Relaxed structures from a DFT study of an adlayer of atomic Si on Co/Si-terminated CoSi2(110)

They can include metastable forms and reference structures, such as a clean host or a free molecule. Learned potentials proposed many of the starting structures, and made any amorphous part.

A slab (Co30Si61), relaxed in rev-vdW-DF2 with the first 54 atoms held:
91
Lattice="11.3475 0 0 -3.7825 10.6985 0 0 0 25" pbc="T T F"
Co 0 0 6
Si 6.935 0.446 6
Si 9.456 1.337 6
Co 5.043 1.783 6
Si 0.63 2.229 6
Si 3.152 3.12 6
Co -1.261 3.566 6
Si 5.674 4.012 6
Si 8.195 4.904 6
Co 3.783 5.349 6
Si -0.63 5.795 6
Si 1.891 6.687 6
Co -2.522 7.132 6
Si 4.413 7.578 6
Si 6.935 8.47 6
Co 2.522 8.915 6
Si -1.891 9.361 6
Si 0.63 10.253 6
Si 1.261 0.446 7.891
Co 8.195 0.892 7.891
Si 3.783 1.337 7.891
Si 6.304 2.229 7.891
Co 1.891 2.675 7.891
Si 8.826 3.12 7.891
Si 0 4.012 7.891
Co 6.935 4.458 7.891
Si 2.522 4.904 7.891
Si 5.043 5.795 7.891
Co 0.63 6.241 7.891
Si 7.565 6.687 7.891
Si -1.261 7.578 7.891
Co 5.674 8.024 7.891
Si 1.261 8.47 7.891
Si 3.782 9.361 7.891
Co -0.63 9.807 7.891
Si 6.304 10.253 7.891
Co 0 0 9.783
Si 6.935 0.446 9.783
Si 9.456 1.337 9.783
Co 5.043 1.783 9.783
Si 0.63 2.229 9.783
Si 3.152 3.12 9.783
Co -1.261 3.566 9.783
Si 5.674 4.012 9.783
Si 8.195 4.904 9.783
Co 3.783 5.349 9.783
Si -0.63 5.795 9.783
Si 1.891 6.687 9.783
Co -2.522 7.132 9.783
Si 4.413 7.578 9.783
Si 6.935 8.47 9.783
Co 2.522 8.915 9.783
Si -1.891 9.361 9.783
Si 0.63 10.253 9.783
Co 8.194 0.897 11.646
Co 1.9 2.675 11.623
Co 6.925 4.458 11.623
Co 0.632 6.236 11.646
Co 5.678 8.015 11.647
Co -0.634 9.816 11.647
Si 1.238 0.451 11.699
Si 3.802 1.347 11.711
Si 6.284 2.228 11.71
Si 8.834 3.135 11.692
Si -0.008 3.997 11.692
Si 2.542 4.904 11.71
Si 5.023 5.785 11.711
Si 7.588 6.682 11.699
Si -1.264 7.579 11.695
Si 1.266 8.474 11.691
Si 3.777 9.357 11.691
Si 6.307 10.252 11.695
Si 6.899 0.461 13.521
Si 9.445 1.335 13.525
Si -0.619 5.798 13.525
Si 1.927 6.672 13.521
Si 4.395 7.547 13.523
Si 6.936 8.464 13.524
Si -1.892 9.368 13.524
Si 0.648 10.283 13.523
Co 5.031 1.825 13.625
Si 0.637 2.233 13.579
Si 2.962 3.05 13.57
Co -1.261 3.566 13.557
Si 5.864 4.082 13.57
Si 8.189 4.9 13.579
Co 3.795 5.307 13.625
Co -2.505 7.137 13.571
Co 2.522 8.915 13.561
Co 7.548 10.694 13.571
Si 4.413 3.565 15.325

A slab (Co30Si61), relaxed in rev-vdW-DF2 with the first 54 atoms held:
91
Lattice="11.3475 0 0 -3.7825 10.6985 0 0 0 25" pbc="T T F"
Co 0 0 6
Si 6.935 0.446 6
Si 9.456 1.337 6
Co 5.043 1.783 6
Si 0.63 2.229 6
Si 3.152 3.12 6
Co -1.261 3.566 6
Si 5.674 4.012 6
Si 8.195 4.904 6
Co 3.783 5.349 6
Si -0.63 5.795 6
Si 1.891 6.687 6
Co -2.522 7.132 6
Si 4.413 7.578 6
Si 6.935 8.47 6
Co 2.522 8.915 6
Si -1.891 9.361 6
Si 0.63 10.253 6
Si 1.261 0.446 7.891
Co 8.195 0.892 7.891
Si 3.783 1.337 7.891
Si 6.304 2.229 7.891
Co 1.891 2.675 7.891
Si 8.826 3.12 7.891
Si 0 4.012 7.891
Co 6.935 4.458 7.891
Si 2.522 4.904 7.891
Si 5.043 5.795 7.891
Co 0.63 6.241 7.891
Si 7.565 6.687 7.891
Si -1.261 7.578 7.891
Co 5.674 8.024 7.891
Si 1.261 8.47 7.891
Si 3.782 9.361 7.891
Co -0.63 9.807 7.891
Si 6.304 10.253 7.891
Co 0 0 9.783
Si 6.935 0.446 9.783
Si 9.456 1.337 9.783
Co 5.043 1.783 9.783
Si 0.63 2.229 9.783
Si 3.152 3.12 9.783
Co -1.261 3.566 9.783
Si 5.674 4.012 9.783
Si 8.195 4.904 9.783
Co 3.783 5.349 9.783
Si -0.63 5.795 9.783
Si 1.891 6.687 9.783
Co -2.522 7.132 9.783
Si 4.413 7.578 9.783
Si 6.935 8.47 9.783
Co 2.522 8.915 9.783
Si -1.891 9.361 9.783
Si 0.63 10.253 9.783
Co 8.261 0.935 11.634
Si 0.044 4.044 11.584
Si 2.475 4.896 11.586
Co 0.623 6.292 11.634
Co 5.608 7.965 11.647
Co -0.638 9.808 11.621
Si 1.234 0.401 11.685
Si 3.823 1.307 11.676
Si 6.32 2.186 11.694
Co 1.9 2.648 11.662
Si 8.918 3.147 11.748
Si 7.552 6.705 11.692
Si -1.309 7.601 11.679
Si 1.283 8.526 11.685
Si 3.775 9.4 11.709
Si 6.313 10.205 11.706
Co 6.933 4.444 11.809
Si 4.96 5.75 11.753
Si 5.452 3.912 13.478
Si 8.433 4.947 13.475
Si 7.165 0.535 13.615
Si 9.55 1.385 13.565
Co 5.113 1.627 13.591
Si 0.771 2.017 13.646
Co -0.877 3.704 13.605
Co 3.422 5.185 13.604
Si -0.586 6.051 13.636
Si 1.77 6.878 13.616
Co 8.776 7.205 13.589
Si 4.311 7.533 13.566
Si 6.774 8.384 13.584
Co 2.504 9.061 13.594
Si -1.816 9.389 13.571
Si 0.488 10.174 13.597
Co 7.566 10.578 13.586
Si 3.152 2.823 13.661
Si 1.285 4.413 14.385

A slab (Co30Si63), relaxed in rev-vdW-DF2 with the first 54 atoms held:
93
Lattice="11.3475 0 0 -3.7825 10.6985 0 0 0 25" pbc="T T F"
Co 0 0 6
Si 6.935 0.446 6
Si 9.456 1.337 6
Co 5.043 1.783 6
Si 0.63 2.229 6
Si 3.152 3.12 6
Co -1.261 3.566 6
Si 5.674 4.012 6
Si 8.195 4.904 6
Co 3.783 5.349 6
Si -0.63 5.795 6
Si 1.891 6.687 6
Co -2.522 7.132 6
Si 4.413 7.578 6
Si 6.935 8.47 6
Co 2.522 8.915 6
Si -1.891 9.361 6
Si 0.63 10.253 6
Si 1.261 0.446 7.891
Co 8.195 0.892 7.891
Si 3.783 1.337 7.891
Si 6.304 2.229 7.891
Co 1.891 2.675 7.891
Si 8.826 3.12 7.891
Si 0 4.012 7.891
Co 6.935 4.458 7.891
Si 2.522 4.904 7.891
Si 5.043 5.795 7.891
Co 0.63 6.241 7.891
Si 7.565 6.687 7.891
Si -1.261 7.578 7.891
Co 5.674 8.024 7.891
Si 1.261 8.47 7.891
Si 3.782 9.361 7.891
Co -0.63 9.807 7.891
Si 6.304 10.253 7.891
Co 0 0 9.783
Si 6.935 0.446 9.783
Si 9.456 1.337 9.783
Co 5.043 1.783 9.783
Si 0.63 2.229 9.783
Si 3.152 3.12 9.783
Co -1.261 3.566 9.783
Si 5.674 4.012 9.783
Si 8.195 4.904 9.783
Co 3.783 5.349 9.783
Si -0.63 5.795 9.783
Si 1.891 6.687 9.783
Co -2.522 7.132 9.783
Si 4.413 7.578 9.783
Si 6.935 8.47 9.783
Co 2.522 8.915 9.783
Si -1.891 9.361 9.783
Si 0.63 10.253 9.783
Co 8.197 0.902 11.63
Co 6.944 4.446 11.64
Co 5.672 8.021 11.634
Si 1.244 0.427 11.674
Si 3.799 1.333 11.672
Si 6.282 2.228 11.71
Co 1.879 2.67 11.653
Si 8.846 3.129 11.715
Si -0.026 4.009 11.714
Si 2.552 4.912 11.706
Si 5.044 5.791 11.683
Co 0.645 6.227 11.661
Si 7.589 6.684 11.693
Si -1.255 7.58 11.673
Si 1.276 8.472 11.673
Si 3.778 9.367 11.682
Co -0.624 9.814 11.667
Si 6.307 10.255 11.689
Si 6.92 0.455 13.52
Si 9.416 1.332 13.546
Si 3.05 3.044 13.501
Co -2.486 7.127 13.544
Si 4.438 7.579 13.534
Si 6.953 8.455 13.516
Co 2.531 8.904 13.549
Si -1.918 9.361 13.52
Si 0.672 10.271 13.516
Co 11.335 0.005 13.559
Co 5.017 1.819 13.608
Si 0.638 2.2 13.569
Co -1.259 3.56 13.645
Si 5.814 4.153 13.585
Si 8.199 4.903 13.584
Co 3.813 5.346 13.638
Si -0.554 5.865 13.63
Si 1.896 6.689 13.56
Si 0.173 4.085 15.287
Si 2.469 4.69 15.316
Si 4.524 3.295 15.421

A slab (Co30Si63), relaxed in rev-vdW-DF2 with the first 54 atoms held:
93
Lattice="11.3475 0 0 -3.7825 10.6985 0 0 0 25" pbc="T T F"
Co 0 0 6
Si 6.935 0.446 6
Si 9.456 1.337 6
Co 5.043 1.783 6
Si 0.63 2.229 6
Si 3.152 3.12 6
Co -1.261 3.566 6
Si 5.674 4.012 6
Si 8.195 4.904 6
Co 3.783 5.349 6
Si -0.63 5.795 6
Si 1.891 6.687 6
Co -2.522 7.132 6
Si 4.413 7.578 6
Si 6.935 8.47 6
Co 2.522 8.915 6
Si -1.891 9.361 6
Si 0.63 10.253 6
Si 1.261 0.446 7.891
Co 8.195 0.892 7.891
Si 3.783 1.337 7.891
Si 6.304 2.229 7.891
Co 1.891 2.675 7.891
Si 8.826 3.12 7.891
Si 0 4.012 7.891
Co 6.935 4.458 7.891
Si 2.522 4.904 7.891
Si 5.043 5.795 7.891
Co 0.63 6.241 7.891
Si 7.565 6.687 7.891
Si -1.261 7.578 7.891
Co 5.674 8.024 7.891
Si 1.261 8.47 7.891
Si 3.782 9.361 7.891
Co -0.63 9.807 7.891
Si 6.304 10.253 7.891
Co 0 0 9.783
Si 6.935 0.446 9.783
Si 9.456 1.337 9.783
Co 5.043 1.783 9.783
Si 0.63 2.229 9.783
Si 3.152 3.12 9.783
Co -1.261 3.566 9.783
Si 5.674 4.012 9.783
Si 8.195 4.904 9.783
Co 3.783 5.349 9.783
Si -0.63 5.795 9.783
Si 1.891 6.687 9.783
Co -2.522 7.132 9.783
Si 4.413 7.578 9.783
Si 6.935 8.47 9.783
Co 2.522 8.915 9.783
Si -1.891 9.361 9.783
Si 0.63 10.253 9.783
Co 8.188 0.893 11.632
Co 1.898 2.674 11.632
Co 6.926 4.447 11.634
Co -0.622 9.818 11.634
Si 1.235 0.434 11.697
Si 3.825 1.356 11.722
Si 6.262 2.209 11.722
Si 8.851 3.132 11.697
Si -0.02 3.999 11.704
Si 2.555 4.912 11.705
Si 5.028 5.794 11.71
Co 0.631 6.232 11.651
Si 7.576 6.684 11.69
Si -1.272 7.581 11.69
Co 5.673 8.033 11.651
Si 1.276 8.471 11.71
Si 3.749 9.353 11.705
Si 6.324 10.265 11.704
Si 7.012 0.489 13.543
Si 9.308 1.29 13.547
Si 0.779 2.275 13.547
Si 3.075 3.075 13.543
Si 5.826 4.028 13.538
Si 8.223 4.89 13.54
Si -0.646 5.77 13.507
Si 1.928 6.685 13.508
Si 4.376 7.579 13.508
Si 6.95 8.495 13.507
Si -1.919 9.375 13.54
Si 0.479 10.235 13.538
Co -0.012 0.032 13.631
Co -1.249 3.534 13.631
Co 3.807 5.341 13.633
Co -2.522 7.132 13.565
Co 2.497 8.924 13.633
Co 5.043 1.783 13.714
Si -0.631 1.784 15.338
Si 4.427 3.649 15.377
Si 1.877 10.617 15.377

A slab (Co30Si63), relaxed in rev-vdW-DF2 with the first 54 atoms held:
93
Lattice="11.3475 0 0 -3.7825 10.6985 0 0 0 25" pbc="T T F"
Co 0 0 6
Si 6.935 0.446 6
Si 9.456 1.337 6
Co 5.043 1.783 6
Si 0.63 2.229 6
Si 3.152 3.12 6
Co -1.261 3.566 6
Si 5.674 4.012 6
Si 8.195 4.904 6
Co 3.783 5.349 6
Si -0.63 5.795 6
Si 1.891 6.687 6
Co -2.522 7.132 6
Si 4.413 7.578 6
Si 6.935 8.47 6
Co 2.522 8.915 6
Si -1.891 9.361 6
Si 0.63 10.253 6
Si 1.261 0.446 7.891
Co 8.195 0.892 7.891
Si 3.783 1.337 7.891
Si 6.304 2.229 7.891
Co 1.891 2.675 7.891
Si 8.826 3.12 7.891
Si 0 4.012 7.891
Co 6.935 4.458 7.891
Si 2.522 4.904 7.891
Si 5.043 5.795 7.891
Co 0.63 6.241 7.891
Si 7.565 6.687 7.891
Si -1.261 7.578 7.891
Co 5.674 8.024 7.891
Si 1.261 8.47 7.891
Si 3.782 9.361 7.891
Co -0.63 9.807 7.891
Si 6.304 10.253 7.891
Co 0 0 9.783
Si 6.935 0.446 9.783
Si 9.456 1.337 9.783
Co 5.043 1.783 9.783
Si 0.63 2.229 9.783
Si 3.152 3.12 9.783
Co -1.261 3.566 9.783
Si 5.674 4.012 9.783
Si 8.195 4.904 9.783
Co 3.783 5.349 9.783
Si -0.63 5.795 9.783
Si 1.891 6.687 9.783
Co -2.522 7.132 9.783
Si 4.413 7.578 9.783
Si 6.935 8.47 9.783
Co 2.522 8.915 9.783
Si -1.891 9.361 9.783
Si 0.63 10.253 9.783
Co 8.182 0.882 11.644
Co 1.894 2.678 11.633
Co 6.933 4.453 11.634
Co 0.637 6.238 11.634
Co 5.673 8.03 11.639
Si 1.244 0.447 11.699
Si 3.801 1.345 11.701
Si 6.274 2.219 11.718
Si 8.833 3.119 11.693
Si -0.025 4.004 11.698
Si 2.562 4.914 11.704
Si 5.015 5.788 11.688
Si 7.587 6.691 11.693
Si -1.266 7.572 11.692
Si 1.28 8.475 11.699
Si 3.754 9.348 11.719
Co -0.623 9.812 11.658
Si 6.317 10.261 11.701
Si 6.9 0.434 13.542
Si 9.415 1.318 13.539
Si 3.007 3.084 13.539
Si 5.772 4.119 13.522
Si 1.764 6.623 13.535
Si 4.562 7.558 13.523
Si 6.951 8.467 13.549
Si -1.885 9.37 13.531
Si 0.661 10.261 13.532
Co -0.004 0.011 13.581
Co 5.011 1.82 13.642
Si 0.635 2.252 13.565
Co 10.057 3.55 13.569
Si 8.182 4.905 13.558
Si -0.603 5.777 13.566
Co -2.501 7.128 13.566
Co 2.52 8.865 13.642
Co 3.774 5.345 13.671
Si 4.488 3.446 15.395
Si 3.141 7.274 15.393
Si 2.396 4.857 15.547

A slab (Co30Si63), relaxed in rev-vdW-DF2 with the first 54 atoms held:
93
Lattice="11.3475 0 0 -3.7825 10.6985 0 0 0 25" pbc="T T F"
Co 0 0 6
Si 6.935 0.446 6
Si 9.456 1.337 6
Co 5.043 1.783 6
Si 0.63 2.229 6
Si 3.152 3.12 6
Co -1.261 3.566 6
Si 5.674 4.012 6
Si 8.195 4.904 6
Co 3.783 5.349 6
Si -0.63 5.795 6
Si 1.891 6.687 6
Co -2.522 7.132 6
Si 4.413 7.578 6
Si 6.935 8.47 6
Co 2.522 8.915 6
Si -1.891 9.361 6
Si 0.63 10.253 6
Si 1.261 0.446 7.891
Co 8.195 0.892 7.891
Si 3.783 1.337 7.891
Si 6.304 2.229 7.891
Co 1.891 2.675 7.891
Si 8.826 3.12 7.891
Si 0 4.012 7.891
Co 6.935 4.458 7.891
Si 2.522 4.904 7.891
Si 5.043 5.795 7.891
Co 0.63 6.241 7.891
Si 7.565 6.687 7.891
Si -1.261 7.578 7.891
Co 5.674 8.024 7.891
Si 1.261 8.47 7.891
Si 3.782 9.361 7.891
Co -0.63 9.807 7.891
Si 6.304 10.253 7.891
Co 0 0 9.783
Si 6.935 0.446 9.783
Si 9.456 1.337 9.783
Co 5.043 1.783 9.783
Si 0.63 2.229 9.783
Si 3.152 3.12 9.783
Co -1.261 3.566 9.783
Si 5.674 4.012 9.783
Si 8.195 4.904 9.783
Co 3.783 5.349 9.783
Si -0.63 5.795 9.783
Si 1.891 6.687 9.783
Co -2.522 7.132 9.783
Si 4.413 7.578 9.783
Si 6.935 8.47 9.783
Co 2.522 8.915 9.783
Si -1.891 9.361 9.783
Si 0.63 10.253 9.783
Co 1.906 2.676 11.632
Co 6.917 4.464 11.636
Co 0.641 6.243 11.632
Co 5.672 8.017 11.634
Co -0.638 9.805 11.625
Si 1.241 0.448 11.705
Co 8.198 0.882 11.658
Si 3.814 1.338 11.707
Si 6.287 2.22 11.714
Si 8.828 3.129 11.686
Si -0.014 4.004 11.683
Si 2.557 4.912 11.731
Si 4.991 5.785 11.726
Si 7.598 6.692 11.701
Si -1.274 7.564 11.705
Si 1.28 8.485 11.704
Si 3.754 9.345 11.707
Si 6.333 10.253 11.708
Si 6.9 0.426 13.512
Si 9.5 1.321 13.504
Si 3.008 3.085 13.543
Si 5.785 4.096 13.536
Si 8.2 4.928 13.544
Si -0.646 5.797 13.539
Si 1.752 6.612 13.541
Si 6.803 8.415 13.546
Si -1.701 9.432 13.547
Si 0.656 10.265 13.548
Co 5.042 1.802 13.637
Si 0.626 2.216 13.55
Co 10.078 3.563 13.554
Co -2.515 7.165 13.633
Si 4.515 7.584 13.551
Co 2.515 8.893 13.632
Co -3.753 10.668 13.636
Co 3.765 5.344 13.723
Si -3.117 8.908 15.324
Si 4.437 3.49 15.357
Si 3.08 7.21 15.371

A slab (Co30Si66), relaxed in rev-vdW-DF2 with the first 54 atoms held:
96
Lattice="11.3475 0 0 -3.7825 10.6985 0 0 0 25" pbc="T T F"
Co 0 0 6
Si 6.935 0.446 6
Si 9.456 1.337 6
Co 5.043 1.783 6
Si 0.63 2.229 6
Si 3.152 3.12 6
Co -1.261 3.566 6
Si 5.674 4.012 6
Si 8.195 4.904 6
Co 3.783 5.349 6
Si -0.63 5.795 6
Si 1.891 6.687 6
Co -2.522 7.132 6
Si 4.413 7.578 6
Si 6.935 8.47 6
Co 2.522 8.915 6
Si -1.891 9.361 6
Si 0.63 10.253 6
Si 1.261 0.446 7.891
Co 8.195 0.892 7.891
Si 3.783 1.337 7.891
Si 6.304 2.229 7.891
Co 1.891 2.675 7.891
Si 8.826 3.12 7.891
Si 0 4.012 7.891
Co 6.935 4.458 7.891
Si 2.522 4.904 7.891
Si 5.043 5.795 7.891
Co 0.63 6.241 7.891
Si 7.565 6.687 7.891
Si -1.261 7.578 7.891
Co 5.674 8.024 7.891
Si 1.261 8.47 7.891
Si 3.782 9.361 7.891
Co -0.63 9.807 7.891
Si 6.304 10.253 7.891
Co 0 0 9.783
Si 6.935 0.446 9.783
Si 9.456 1.337 9.783
Co 5.043 1.783 9.783
Si 0.63 2.229 9.783
Si 3.152 3.12 9.783
Co -1.261 3.566 9.783
Si 5.674 4.012 9.783
Si 8.195 4.904 9.783
Co 3.783 5.349 9.783
Si -0.63 5.795 9.783
Si 1.891 6.687 9.783
Co -2.522 7.132 9.783
Si 4.413 7.578 9.783
Si 6.935 8.47 9.783
Co 2.522 8.915 9.783
Si -1.891 9.361 9.783
Si 0.63 10.253 9.783
Co 1.891 2.67 11.633
Co 0.631 6.246 11.633
Si 1.237 0.426 11.689
Co 8.189 0.88 11.654
Si 3.806 1.331 11.687
Si 6.266 2.213 11.724
Si 8.841 3.12 11.672
Si -0.038 4.001 11.672
Co 6.934 4.458 11.664
Si 2.559 4.914 11.672
Si 5.028 5.795 11.672
Si 7.603 6.703 11.724
Si -1.285 7.584 11.687
Co 5.681 8.035 11.654
Si 1.285 8.489 11.689
Si 3.753 9.349 11.725
Co -0.63 9.807 11.68
Si 6.333 10.265 11.725
Si 0.707 2.262 13.48
Si 3.052 3.097 13.491
Si -0.531 5.818 13.491
Si 1.815 6.653 13.481
Si -1.912 9.36 13.539
Si 0.651 10.253 13.539
Si 6.897 0.438 13.566
Si 9.295 1.361 13.557
Co 4.992 1.807 13.648
Co -1.258 3.566 13.636
Si 5.738 4.092 13.557
Si 8.131 4.824 13.556
Co 3.779 5.349 13.636
Co -2.47 7.108 13.648
Si 4.573 7.554 13.557
Si 6.973 8.477 13.566
Co 0.001 0.046 13.652
Co 2.521 8.869 13.653
Si -0.564 1.618 15.429
Si 4.446 3.367 15.446
Si 0.087 4.049 15.418
Si 2.434 4.866 15.418
Si -1.925 5.548 15.446
Si 3.085 7.297 15.43

A slab (Co30Si66), relaxed in rev-vdW-DF2 with the first 54 atoms held:
96
Lattice="11.3475 0 0 -3.7825 10.6985 0 0 0 25" pbc="T T F"
Co 0 0 6
Si 6.935 0.446 6
Si 9.456 1.337 6
Co 5.043 1.783 6
Si 0.63 2.229 6
Si 3.152 3.12 6
Co -1.261 3.566 6
Si 5.674 4.012 6
Si 8.195 4.904 6
Co 3.783 5.349 6
Si -0.63 5.795 6
Si 1.891 6.687 6
Co -2.522 7.132 6
Si 4.413 7.578 6
Si 6.935 8.47 6
Co 2.522 8.915 6
Si -1.891 9.361 6
Si 0.63 10.253 6
Si 1.261 0.446 7.891
Co 8.195 0.892 7.891
Si 3.783 1.337 7.891
Si 6.304 2.229 7.891
Co 1.891 2.675 7.891
Si 8.826 3.12 7.891
Si 0 4.012 7.891
Co 6.935 4.458 7.891
Si 2.522 4.904 7.891
Si 5.043 5.795 7.891
Co 0.63 6.241 7.891
Si 7.565 6.687 7.891
Si -1.261 7.578 7.891
Co 5.674 8.024 7.891
Si 1.261 8.47 7.891
Si 3.782 9.361 7.891
Co -0.63 9.807 7.891
Si 6.304 10.253 7.891
Co 0 0 9.783
Si 6.935 0.446 9.783
Si 9.456 1.337 9.783
Co 5.043 1.783 9.783
Si 0.63 2.229 9.783
Si 3.152 3.12 9.783
Co -1.261 3.566 9.783
Si 5.674 4.012 9.783
Si 8.195 4.904 9.783
Co 3.783 5.349 9.783
Si -0.63 5.795 9.783
Si 1.891 6.687 9.783
Co -2.522 7.132 9.783
Si 4.413 7.578 9.783
Si 6.935 8.47 9.783
Co 2.522 8.915 9.783
Si -1.891 9.361 9.783
Si 0.63 10.253 9.783
Co 8.185 0.882 11.644
Co 1.894 2.686 11.638
Co 0.623 6.263 11.641
Si 1.241 0.439 11.686
Si 3.804 1.345 11.691
Si 6.262 2.224 11.71
Si 8.845 3.119 11.668
Si -0.025 4.001 11.687
Co 6.933 4.463 11.655
Si 2.555 4.905 11.679
Si 5.024 5.782 11.695
Si 7.592 6.696 11.72
Si -1.299 7.593 11.676
Co 5.668 8.03 11.674
Si 1.282 8.509 11.685
Si 3.741 9.342 11.734
Co -0.633 9.813 11.651
Si 6.338 10.266 11.714
Si 7.021 0.466 13.543
Si 9.337 1.348 13.544
Si 0.779 2.267 13.518
Si 8.096 4.762 13.549
Si -0.558 5.795 13.472
Si 1.812 6.729 13.46
Si 6.976 8.489 13.548
Co 0.017 0.048 13.636
Co 5.016 1.766 13.629
Si 3.145 3.094 13.574
Co -1.244 3.554 13.647
Si 5.655 3.986 13.56
Co 3.752 5.331 13.642
Co -2.487 7.102 13.638
Si 4.509 7.541 13.558
Si -1.907 9.352 13.558
Si 0.487 10.191 13.552
Co 2.502 8.905 13.698
Si 2.17 5.059 15.223
Si 5.603 0.103 15.384
Si -0.548 1.602 15.421
Si 9.356 5.559 15.412
Si -0.032 4.045 15.527
Si 3.023 7.397 15.488

A slab (Co30Si66), relaxed in rev-vdW-DF2 with the first 54 atoms held:
96
Lattice="11.3475 0 0 -3.7825 10.6985 0 0 0 25" pbc="T T F"
Co 0 0 6
Si 6.935 0.446 6
Si 9.456 1.337 6
Co 5.043 1.783 6
Si 0.63 2.229 6
Si 3.152 3.12 6
Co -1.261 3.566 6
Si 5.674 4.012 6
Si 8.195 4.904 6
Co 3.783 5.349 6
Si -0.63 5.795 6
Si 1.891 6.687 6
Co -2.522 7.132 6
Si 4.413 7.578 6
Si 6.935 8.47 6
Co 2.522 8.915 6
Si -1.891 9.361 6
Si 0.63 10.253 6
Si 1.261 0.446 7.891
Co 8.195 0.892 7.891
Si 3.783 1.337 7.891
Si 6.304 2.229 7.891
Co 1.891 2.675 7.891
Si 8.826 3.12 7.891
Si 0 4.012 7.891
Co 6.935 4.458 7.891
Si 2.522 4.904 7.891
Si 5.043 5.795 7.891
Co 0.63 6.241 7.891
Si 7.565 6.687 7.891
Si -1.261 7.578 7.891
Co 5.674 8.024 7.891
Si 1.261 8.47 7.891
Si 3.782 9.361 7.891
Co -0.63 9.807 7.891
Si 6.304 10.253 7.891
Co 0 0 9.783
Si 6.935 0.446 9.783
Si 9.456 1.337 9.783
Co 5.043 1.783 9.783
Si 0.63 2.229 9.783
Si 3.152 3.12 9.783
Co -1.261 3.566 9.783
Si 5.674 4.012 9.783
Si 8.195 4.904 9.783
Co 3.783 5.349 9.783
Si -0.63 5.795 9.783
Si 1.891 6.687 9.783
Co -2.522 7.132 9.783
Si 4.413 7.578 9.783
Si 6.935 8.47 9.783
Co 2.522 8.915 9.783
Si -1.891 9.361 9.783
Si 0.63 10.253 9.783
Co 0.63 6.26 11.642
Co -0.621 9.794 11.645
Si 1.248 0.426 11.665
Co 8.197 0.898 11.656
Si 3.813 1.309 11.681
Si 6.276 2.218 11.72
Co 1.887 2.671 11.654
Si 8.846 3.125 11.683
Si -0.021 4.023 11.661
Co 6.921 4.46 11.695
Si 2.528 4.937 11.678
Si 5.008 5.783 11.72
Si 7.613 6.696 11.744
Si -1.282 7.575 11.666
Co 5.687 8.013 11.667
Si 1.297 8.482 11.669
Si 3.77 9.357 11.692
Si 6.321 10.267 11.683
Si 3.151 3.114 13.416
Si 6.94 0.456 13.528
Si 9.472 1.345 13.536
Si 0.623 2.227 13.515
Si 8.176 4.848 13.524
Si -0.513 5.919 13.531
Si 4.402 7.563 13.534
Si 6.878 8.497 13.523
Si -1.718 9.345 13.538
Co 0.034 0.017 13.614
Co -1.22 3.578 13.613
Si 5.637 3.997 13.579
Si 1.873 6.702 13.557
Co 2.517 8.915 13.577
Si 0.63 10.23 13.559
Co 5.005 1.744 13.669
Co 3.721 5.346 13.673
Co -2.478 7.151 13.7
Si 1.607 0.401 15.215
Si 0.245 4.278 15.209
Si 3.544 1.884 15.469
Si 2.683 4.31 15.471
Si -1.922 5.465 15.482
Si -3.107 8.809 15.48

A slab (Co30Si66), relaxed in rev-vdW-DF2 with the first 54 atoms held:
96
Lattice="11.3475 0 0 -3.7825 10.6985 0 0 0 25" pbc="T T F"
Co 0 0 6
Si 6.935 0.446 6
Si 9.456 1.337 6
Co 5.043 1.783 6
Si 0.63 2.229 6
Si 3.152 3.12 6
Co -1.261 3.566 6
Si 5.674 4.012 6
Si 8.195 4.904 6
Co 3.783 5.349 6
Si -0.63 5.795 6
Si 1.891 6.687 6
Co -2.522 7.132 6
Si 4.413 7.578 6
Si 6.935 8.47 6
Co 2.522 8.915 6
Si -1.891 9.361 6
Si 0.63 10.253 6
Si 1.261 0.446 7.891
Co 8.195 0.892 7.891
Si 3.783 1.337 7.891
Si 6.304 2.229 7.891
Co 1.891 2.675 7.891
Si 8.826 3.12 7.891
Si 0 4.012 7.891
Co 6.935 4.458 7.891
Si 2.522 4.904 7.891
Si 5.043 5.795 7.891
Co 0.63 6.241 7.891
Si 7.565 6.687 7.891
Si -1.261 7.578 7.891
Co 5.674 8.024 7.891
Si 1.261 8.47 7.891
Si 3.782 9.361 7.891
Co -0.63 9.807 7.891
Si 6.304 10.253 7.891
Co 0 0 9.783
Si 6.935 0.446 9.783
Si 9.456 1.337 9.783
Co 5.043 1.783 9.783
Si 0.63 2.229 9.783
Si 3.152 3.12 9.783
Co -1.261 3.566 9.783
Si 5.674 4.012 9.783
Si 8.195 4.904 9.783
Co 3.783 5.349 9.783
Si -0.63 5.795 9.783
Si 1.891 6.687 9.783
Co -2.522 7.132 9.783
Si 4.413 7.578 9.783
Si 6.935 8.47 9.783
Co 2.522 8.915 9.783
Si -1.891 9.361 9.783
Si 0.63 10.253 9.783
Co 1.901 2.686 11.647
Co 0.617 6.252 11.637
Si 1.232 0.445 11.701
Co 8.202 0.872 11.65
Si 3.804 1.331 11.671
Si 6.287 2.217 11.691
Si 8.832 3.117 11.664
Si -0.027 3.997 11.679
Co 6.925 4.469 11.662
Si 2.554 4.908 11.692
Si 5.02 5.793 11.685
Si 7.611 6.697 11.725
Si -1.302 7.582 11.688
Co 5.69 8.038 11.671
Si 1.27 8.5 11.669
Si 3.753 9.341 11.712
Co -0.651 9.803 11.66
Si 6.356 10.273 11.737
Si 6.903 0.419 13.529
Si 9.355 1.348 13.522
Si 0.745 2.255 13.507
Si 5.645 4.007 13.539
Si 8.131 4.813 13.524
Si -0.604 5.798 13.463
Si 1.756 6.687 13.49
Si -1.788 9.399 13.549
Si 0.644 10.254 13.546
Co 5.028 1.78 13.557
Si 3.135 3.096 13.594
Co -1.257 3.556 13.62
Co 3.76 5.357 13.645
Si 4.539 7.544 13.564
Si 6.899 8.455 13.555
Co 2.512 8.863 13.624
Co 0.021 0.047 13.701
Co -2.485 7.114 13.683
Si 2.208 5 15.256
Si -0.578 1.633 15.445
Si 3.034 7.361 15.445
Si -3.106 8.927 15.447
Si -0.038 4.069 15.468
Si 9.336 5.57 15.454
